Relaxed surfaces of TiVO4 (C2221)

Miller indices refer to the conventional cell with roughly a = 5.4 Å, b = 9.7 Å, c = 5.4 Å. A slab's termination, or an adsorbate's site, needn't be the most stable one. Unless it was free, the lattice is the bulk crystal's, which may come from another functional.

A (101) slab (64 O, 16 Ti and 16 V atoms, net moment 16 μB), relaxed in r2SCAN:
96
Lattice="12.177 0 0 2.9047 11.7749 0 0 0 20.4824" pbc="T T F"
O 10.784 2.478 7.211
O 8.466 5.422 7.208
O 6.148 8.365 7.211
O 3.83 11.309 7.208
O 3.783 1.769 7.347
O 1.464 4.713 7.349
O 11.324 7.657 7.347
O 9.004 10.6 7.349
O 7.83 2.554 7.42
O 5.511 5.499 7.42
O 3.194 8.441 7.42
O 13.052 11.387 7.42
O 0.99 1.969 7.474
O 10.85 4.912 7.472
O 8.531 7.856 7.474
O 6.214 10.799 7.472
Ti 11.646 0.771 7.631
Ti 9.328 3.715 7.63
Ti 7.01 6.658 7.631
Ti 4.691 9.602 7.63
V 2.467 0.748 7.715
V 12.326 3.692 7.717
V 10.008 6.635 7.715
V 7.69 9.579 7.717
V 7.378 2.204 9.05
V 2.741 8.091 9.05
O 5.851 1.007 9.085
O 3.533 3.95 9.086
V 5.059 5.148 9.05
O 13.392 6.894 9.085
O 11.074 9.837 9.086
V 12.6 11.036 9.05
O 8.203 0.472 9.206
Ti 4.354 2.212 9.15
O 5.886 3.415 9.203
Ti 2.035 5.155 9.152
O 3.567 6.359 9.206
Ti 11.895 8.1 9.15
O 13.427 9.303 9.203
Ti 9.576 11.043 9.152
O 11.396 0.577 9.365
O 9.077 3.521 9.365
O 6.76 6.464 9.365
O 4.441 9.408 9.365
O 2.767 0.984 9.463
O 12.626 3.927 9.464
O 10.307 6.871 9.463
O 7.99 9.815 9.464
O 7.697 2.457 11.022
O 5.38 5.399 11.023
O 3.061 8.345 11.022
O 12.921 11.286 11.023
O 4.146 2.049 11.121
O 1.828 4.99 11.122
O 11.687 7.936 11.121
O 9.368 10.878 11.122
Ti 11.602 0.74 11.335
O 0.956 1.944 11.283
Ti 9.284 3.684 11.335
O 10.816 4.887 11.284
Ti 6.966 6.628 11.335
O 8.497 7.831 11.283
Ti 4.648 9.572 11.335
O 6.179 10.774 11.284
V 2.448 0.733 11.436
O 10.781 2.478 11.403
V 12.307 3.676 11.44
O 8.463 5.422 11.402
V 9.989 6.62 11.436
O 6.145 8.365 11.403
V 7.671 9.563 11.44
O 3.826 11.31 11.402
V 7.398 2.221 12.77
V 5.08 5.164 12.772
V 2.762 8.109 12.77
V 12.621 11.052 12.772
Ti 4.398 2.243 12.856
Ti 2.081 5.188 12.856
Ti 11.939 8.131 12.856
Ti 9.622 11.075 12.856
O 8.239 0.498 13.012
O 5.921 3.441 13.013
O 3.603 6.385 13.012
O 13.462 9.328 13.013
O 11.031 0.298 13.14
O 2.901 1.083 13.066
O 8.713 3.242 13.138
O 12.76 4.027 13.069
O 6.395 6.185 13.14
O 10.442 6.97 13.066
O 4.077 9.129 13.138
O 8.124 9.915 13.069
O 5.855 1.007 13.276
O 3.538 3.951 13.277
O 13.396 6.894 13.276
O 11.079 9.838 13.277

A (101) slab with OH added as an adsorbate (1 H, 65 O, 16 Ti and 16 V atoms, net moment 15 μB), relaxed in r2SCAN with the first 48 atoms held:
98
Lattice="2.9047 11.7749 0 -12.177 0 0 0 0 20.4824" pbc="T T F"
O -1.393 2.478 5.961
O -3.711 5.422 5.958
O -6.029 8.365 5.961
O -8.347 11.309 5.958
O -8.394 1.769 6.097
O -10.713 4.713 6.099
O -0.853 7.657 6.097
O -3.173 10.6 6.099
O -11.187 1.969 6.224
O -4.347 2.554 6.17
O -1.327 4.912 6.222
O -6.666 5.499 6.17
O -3.646 7.856 6.224
O -8.983 8.441 6.17
O -5.963 10.799 6.222
O 0.875 11.387 6.17
Ti -0.531 0.771 6.381
Ti -2.849 3.715 6.38
Ti -5.167 6.658 6.381
Ti -7.486 9.602 6.38
V -9.71 0.748 6.465
V 0.149 3.692 6.467
V -2.169 6.635 6.465
V -4.487 9.579 6.467
O -6.326 1.007 7.835
V -4.799 2.204 7.8
O -8.644 3.95 7.836
V -7.118 5.148 7.8
O 1.215 6.894 7.835
V -9.436 8.091 7.8
O -1.103 9.837 7.836
V 0.423 11.036 7.8
Ti -7.823 2.212 7.9
Ti -10.142 5.155 7.902
Ti -0.282 8.1 7.9
Ti -2.601 11.043 7.902
O -3.974 0.472 7.956
O -6.291 3.415 7.953
O -8.61 6.359 7.956
O 1.25 9.303 7.953
O -0.781 0.577 8.115
O -3.1 3.521 8.115
O -5.417 6.464 8.115
O -7.736 9.408 8.115
O -9.41 0.984 8.213
O 0.449 3.927 8.214
O -1.87 6.871 8.213
O -4.187 9.815 8.214
O -4.52 2.46 9.764
O -6.807 5.357 9.766
O -9.106 8.343 9.771
O 0.752 11.297 9.772
O -8.08 2.017 9.87
O -10.342 5.002 9.863
O -0.478 7.943 9.874
O -2.797 10.884 9.862
Ti -0.512 0.709 10.08
V -9.511 0.915 10.123
O -11.113 1.92 10.099
O -1.332 2.49 10.128
Ti -2.83 3.708 10.104
O -1.321 4.901 10.079
O -3.682 5.446 10.129
Ti -5.169 6.688 10.104
O -3.655 7.868 10.081
O -6.007 8.423 10.126
Ti -7.539 9.648 10.078
O -5.999 10.882 10.098
O -8.45 11.234 10.123
V 0.175 3.667 10.197
V -2.163 6.638 10.204
V -4.508 9.614 10.198
V -4.83 2.244 11.447
V -7.086 5.111 11.445
V -9.374 8.118 11.508
V 0.464 11.085 11.514
Ti -10.065 5.208 11.598
Ti -0.2 8.157 11.606
Ti -2.525 11.101 11.597
O -3.901 0.547 11.692
O -6.216 3.478 11.725
O -8.514 6.411 11.694
O 1.32 9.35 11.731
O -3.453 3.239 11.831
O 0.629 4.035 11.824
O -5.783 6.201 11.829
O -1.701 6.996 11.829
O -4.037 9.962 11.824
O -1.134 0.318 11.896
O -8.078 9.138 11.893
O -6.233 1.015 12.018
O -9.208 1.133 11.956
O -8.613 4.034 12.019
O 1.266 6.923 12.034
O -1.058 9.873 12.034
Ti -7.834 2.201 12.24
O -7.751 2.265 14.046
H -8.374 1.784 14.597

A (101) slab with OH added as an adsorbate (1 H, 65 O, 16 Ti and 16 V atoms, net moment 15 μB), relaxed in r2SCAN with the first 48 atoms held:
98
Lattice="2.9047 11.7749 0 -12.177 0 0 0 0 20.4824" pbc="T T F"
O -1.393 2.478 5.961
O -3.711 5.422 5.958
O -6.029 8.365 5.961
O -8.347 11.309 5.958
O -8.394 1.769 6.097
O -10.713 4.713 6.099
O -0.853 7.657 6.097
O -3.173 10.6 6.099
O -11.187 1.969 6.224
O -4.347 2.554 6.17
O -1.327 4.912 6.222
O -6.666 5.499 6.17
O -3.646 7.856 6.224
O -8.983 8.441 6.17
O -5.963 10.799 6.222
O 0.875 11.387 6.17
Ti -0.531 0.771 6.381
Ti -2.849 3.715 6.38
Ti -5.167 6.658 6.381
Ti -7.486 9.602 6.38
V -9.71 0.748 6.465
V 0.149 3.692 6.467
V -2.169 6.635 6.465
V -4.487 9.579 6.467
O -6.326 1.007 7.835
V -4.799 2.204 7.8
O -8.644 3.95 7.836
V -7.118 5.148 7.8
O 1.215 6.894 7.835
V -9.436 8.091 7.8
O -1.103 9.837 7.836
V 0.423 11.036 7.8
Ti -7.823 2.212 7.9
Ti -10.142 5.155 7.902
Ti -0.282 8.1 7.9
Ti -2.601 11.043 7.902
O -3.974 0.472 7.956
O -6.291 3.415 7.953
O -8.61 6.359 7.956
O 1.25 9.303 7.953
O -0.781 0.577 8.115
O -3.1 3.521 8.115
O -5.417 6.464 8.115
O -7.736 9.408 8.115
O -9.41 0.984 8.213
O 0.449 3.927 8.214
O -1.87 6.871 8.213
O -4.187 9.815 8.214
O -4.531 2.434 9.797
O -6.783 5.418 9.827
O -9.125 8.343 9.785
O 0.741 11.279 9.779
O -8.003 2.009 9.85
O -10.363 5.003 9.855
O -0.499 7.966 9.869
O -2.796 10.881 9.863
O -1.358 4.908 10.046
O -3.684 7.838 10.013
O -5.999 10.752 10.014
Ti -0.551 0.753 10.092
O -11.206 1.944 10.052
O -1.391 2.488 10.142
Ti -2.844 3.745 10.069
O -3.715 5.422 10.135
Ti -5.327 6.54 10.102
Ti -7.524 9.548 10.09
V -9.714 0.702 10.178
V 0.144 3.684 10.196
V -2.228 6.673 10.182
O -6.043 8.35 10.164
V -4.502 9.524 10.174
O -8.348 11.304 10.162
V -4.775 2.243 11.485
V -9.43 8.114 11.535
V 0.433 11.073 11.508
Ti -7.788 2.249 11.576
Ti -10.039 5.169 11.579
Ti -0.239 8.141 11.601
Ti -2.583 11.08 11.595
O -3.931 0.563 11.733
O -9.232 1.041 11.803
O -6.186 3.418 11.784
O 0.587 4.056 11.812
O -8.55 6.38 11.801
O -1.746 7.017 11.816
O 1.285 9.367 11.772
O -4.045 9.918 11.811
O -1.158 0.331 11.878
O -3.463 3.242 11.876
O -8.704 3.862 11.9
O -5.637 6.221 11.93
O -8.1 9.12 11.899
O -6.301 1.008 12.01
V -7.03 5.208 11.968
O 1.226 6.919 11.994
O -1.086 9.89 12.027
O -7.146 5.065 13.773
H -7.047 5.906 14.235

A (101) slab with OH added as an adsorbate (1 H, 65 O, 16 Ti and 16 V atoms, net moment 15 μB), relaxed in r2SCAN with the first 48 atoms held:
98
Lattice="2.9047 11.7749 0 -12.177 0 0 0 0 20.4824" pbc="T T F"
O -1.393 2.478 5.961
O -3.711 5.422 5.958
O -6.029 8.365 5.961
O -8.347 11.309 5.958
O -8.394 1.769 6.097
O -10.713 4.713 6.099
O -0.853 7.657 6.097
O -3.173 10.6 6.099
O -11.187 1.969 6.224
O -4.347 2.554 6.17
O -1.327 4.912 6.222
O -6.666 5.499 6.17
O -3.646 7.856 6.224
O -8.983 8.441 6.17
O -5.963 10.799 6.222
O 0.875 11.387 6.17
Ti -0.531 0.771 6.381
Ti -2.849 3.715 6.38
Ti -5.167 6.658 6.381
Ti -7.486 9.602 6.38
V -9.71 0.748 6.465
V 0.149 3.692 6.467
V -2.169 6.635 6.465
V -4.487 9.579 6.467
O -6.326 1.007 7.835
V -4.799 2.204 7.8
O -8.644 3.95 7.836
V -7.118 5.148 7.8
O 1.215 6.894 7.835
V -9.436 8.091 7.8
O -1.103 9.837 7.836
V 0.423 11.036 7.8
Ti -7.823 2.212 7.9
Ti -10.142 5.155 7.902
Ti -0.282 8.1 7.9
Ti -2.601 11.043 7.902
O -3.974 0.472 7.956
O -6.291 3.415 7.953
O -8.61 6.359 7.956
O 1.25 9.303 7.953
O -0.781 0.577 8.115
O -3.1 3.521 8.115
O -5.417 6.464 8.115
O -7.736 9.408 8.115
O -9.41 0.984 8.213
O 0.449 3.927 8.214
O -1.87 6.871 8.213
O -4.187 9.815 8.214
O -4.547 2.415 9.814
O -6.769 5.409 9.789
O -9.176 8.29 9.814
O 0.686 11.241 9.805
O -8.011 2.057 9.862
O -10.337 5.008 9.863
O -0.501 7.982 9.857
O -2.767 10.858 9.859
O -3.674 7.834 10.004
Ti -0.483 0.813 10.069
O -11.177 1.977 10.072
O -1.362 2.494 10.124
Ti -2.871 3.735 10.143
O -1.359 4.92 10.07
O -3.728 5.439 10.111
Ti -5.378 6.496 10.075
O -6.016 8.348 10.113
Ti -7.474 9.581 10.144
O -5.965 10.769 10.071
O -8.326 11.338 10.127
V -9.677 0.724 10.204
V 0.134 3.727 10.204
V -2.244 6.661 10.161
V -4.477 9.499 10.16
V -4.799 2.193 11.493
V -9.452 8.097 11.491
V 0.469 11.074 11.483
Ti -7.744 2.292 11.591
Ti -10.046 5.21 11.592
Ti -0.274 8.136 11.593
Ti -2.562 11.042 11.594
O -3.855 0.498 11.787
O -9.209 1.075 11.82
O -3.414 3.275 11.832
O 0.588 4.094 11.82
O -1.763 7.034 11.813
O -8.051 9.165 11.831
O 1.301 9.412 11.79
O -3.999 9.872 11.815
O -1.128 0.318 11.857
O -6.208 3.409 11.934
O -8.602 6.441 11.939
O -6.287 0.97 11.969
O -8.711 3.896 12.032
O -5.645 6.309 11.994
O 1.187 6.939 11.966
O -1.063 9.869 12.036
V -7.167 5.114 12.439
H -5.247 6.83 12.697
O -7.101 5.168 14.007

A (101) slab (64 O, 16 Ti and 16 V atoms, net moment 16 μB), relaxed in r2SCAN with the first 48 atoms held:
96
Lattice="2.9047 11.7749 0 -12.177 0 0 0 0 20.4824" pbc="T T F"
O -1.393 2.478 5.961
O -3.711 5.422 5.958
O -6.029 8.365 5.961
O -8.347 11.309 5.958
O -8.394 1.769 6.097
O -10.713 4.713 6.099
O -0.853 7.657 6.097
O -3.173 10.6 6.099
O -11.187 1.969 6.224
O -4.347 2.554 6.17
O -1.327 4.912 6.222
O -6.666 5.499 6.17
O -3.646 7.856 6.224
O -8.983 8.441 6.17
O -5.963 10.799 6.222
O 0.875 11.387 6.17
Ti -0.531 0.771 6.381
Ti -2.849 3.715 6.38
Ti -5.167 6.658 6.381
Ti -7.486 9.602 6.38
V -9.71 0.748 6.465
V 0.149 3.692 6.467
V -2.169 6.635 6.465
V -4.487 9.579 6.467
O -6.326 1.007 7.835
V -4.799 2.204 7.8
O -8.644 3.95 7.836
V -7.118 5.148 7.8
O 1.215 6.894 7.835
V -9.436 8.091 7.8
O -1.103 9.837 7.836
V 0.423 11.036 7.8
Ti -7.823 2.212 7.9
Ti -10.142 5.155 7.902
Ti -0.282 8.1 7.9
Ti -2.601 11.043 7.902
O -3.974 0.472 7.956
O -6.291 3.415 7.953
O -8.61 6.359 7.956
O 1.25 9.303 7.953
O -0.781 0.577 8.115
O -3.1 3.521 8.115
O -5.417 6.464 8.115
O -7.736 9.408 8.115
O -9.41 0.984 8.213
O 0.449 3.927 8.214
O -1.87 6.871 8.213
O -4.187 9.815 8.214
O -4.506 2.488 9.773
O -6.774 5.366 9.774
O -9.109 8.349 9.775
O 0.752 11.292 9.776
O -8.086 2.008 9.898
O -10.339 4.987 9.866
O -0.487 7.938 9.87
O -2.811 10.89 9.866
Ti -0.56 0.698 10.096
V -9.644 0.803 10.145
O -11.14 1.911 10.084
O -1.354 2.473 10.129
Ti -2.871 3.684 10.094
O -1.343 4.888 10.055
O -3.703 5.432 10.144
Ti -5.207 6.649 10.093
O -3.676 7.849 10.055
O -6.028 8.406 10.13
Ti -7.566 9.599 10.095
O -6.013 10.859 10.084
V 0.142 3.67 10.194
V -2.184 6.624 10.193
V -4.512 9.577 10.194
O -8.404 11.27 10.152
V -4.801 2.253 11.514
V -7.071 5.137 11.516
V -9.41 8.1 11.528
V 0.436 11.059 11.53
Ti -10.075 5.19 11.604
Ti -0.229 8.138 11.605
Ti -2.549 11.095 11.603
O -3.94 0.511 11.744
Ti -7.842 2.193 11.692
O -8.562 6.381 11.744
O -6.23 3.461 11.841
O 0.596 4.02 11.814
O -1.733 6.975 11.818
O 1.285 9.329 11.752
O -4.058 9.93 11.814
O -1.156 0.3 11.902
O -3.427 3.225 11.868
O -5.79 6.224 11.87
O -8.102 9.121 11.901
O -6.307 1.015 12.029
O -9.226 1.117 11.973
O -8.628 3.963 12.032
O 1.225 6.893 12.029
O -1.098 9.844 12.029

A (101) slab (64 O, 16 Ti and 16 V atoms, net moment 16 μB), relaxed in HSE06+D4 with the first 48 atoms held:
96
Lattice="2.9047 11.7749 0 -12.177 0 0 0 0 20.4824" pbc="T T F"
O -1.393 2.478 5.961
O -3.711 5.422 5.958
O -6.029 8.365 5.961
O -8.347 11.309 5.958
O -8.394 1.769 6.097
O -10.713 4.713 6.099
O -0.853 7.657 6.097
O -3.173 10.6 6.099
O -11.187 1.969 6.224
O -4.347 2.554 6.17
O -1.327 4.912 6.222
O -6.666 5.499 6.17
O -3.646 7.856 6.224
O -8.983 8.441 6.17
O -5.963 10.799 6.222
O 0.875 11.387 6.17
Ti -0.531 0.771 6.381
Ti -2.849 3.715 6.38
Ti -5.167 6.658 6.381
Ti -7.486 9.602 6.38
V -9.71 0.748 6.465
V 0.149 3.692 6.467
V -2.169 6.635 6.465
V -4.487 9.579 6.467
O -6.326 1.007 7.835
V -4.799 2.204 7.8
O -8.644 3.95 7.836
V -7.118 5.148 7.8
O 1.215 6.894 7.835
V -9.436 8.091 7.8
O -1.103 9.837 7.836
V 0.423 11.036 7.8
Ti -7.823 2.212 7.9
Ti -10.142 5.155 7.902
Ti -0.282 8.1 7.9
Ti -2.601 11.043 7.902
O -3.974 0.472 7.956
O -6.291 3.415 7.953
O -8.61 6.359 7.956
O 1.25 9.303 7.953
O -0.781 0.577 8.115
O -3.1 3.521 8.115
O -5.417 6.464 8.115
O -7.736 9.408 8.115
O -9.41 0.984 8.213
O 0.449 3.927 8.214
O -1.87 6.871 8.213
O -4.187 9.815 8.214
O -4.462 2.471 9.748
O -6.779 5.413 9.748
O -9.098 8.358 9.748
O 0.762 11.301 9.748
O -8.031 2.046 9.842
O -10.351 4.991 9.844
O -0.49 7.933 9.842
O -2.81 10.878 9.844
O -11.243 1.927 10.005
O -1.384 4.87 10.006
O -3.702 7.814 10.005
O -6.02 10.757 10.006
Ti -0.587 0.731 10.065
Ti -2.905 3.675 10.065
Ti -5.223 6.619 10.065
Ti -7.541 9.563 10.065
V -9.758 0.71 10.162
O -1.408 2.469 10.15
V 0.102 3.653 10.164
O -3.726 5.413 10.15
V -2.217 6.597 10.162
O -6.044 8.356 10.15
V -4.535 9.541 10.164
O -8.362 11.3 10.15
V -4.788 2.215 11.498
V -7.105 5.158 11.498
V -9.424 8.103 11.498
V 0.436 11.046 11.498
Ti -7.782 2.241 11.553
Ti -10.1 5.185 11.554
Ti -0.241 8.128 11.553
Ti -2.56 11.073 11.554
O -3.963 0.479 11.672
O -6.281 3.422 11.673
O -8.599 6.366 11.672
O 1.26 9.31 11.673
O -9.285 1.078 11.759
O 0.575 4.02 11.761
O -1.745 6.966 11.759
O -4.061 9.908 11.761
O -1.168 0.281 11.862
O -3.486 3.225 11.861
O -5.804 6.169 11.862
O -8.122 9.113 11.861
O -6.33 1.001 11.973
O -8.648 3.944 11.972
O 1.21 6.888 11.973
O -1.108 9.832 11.972
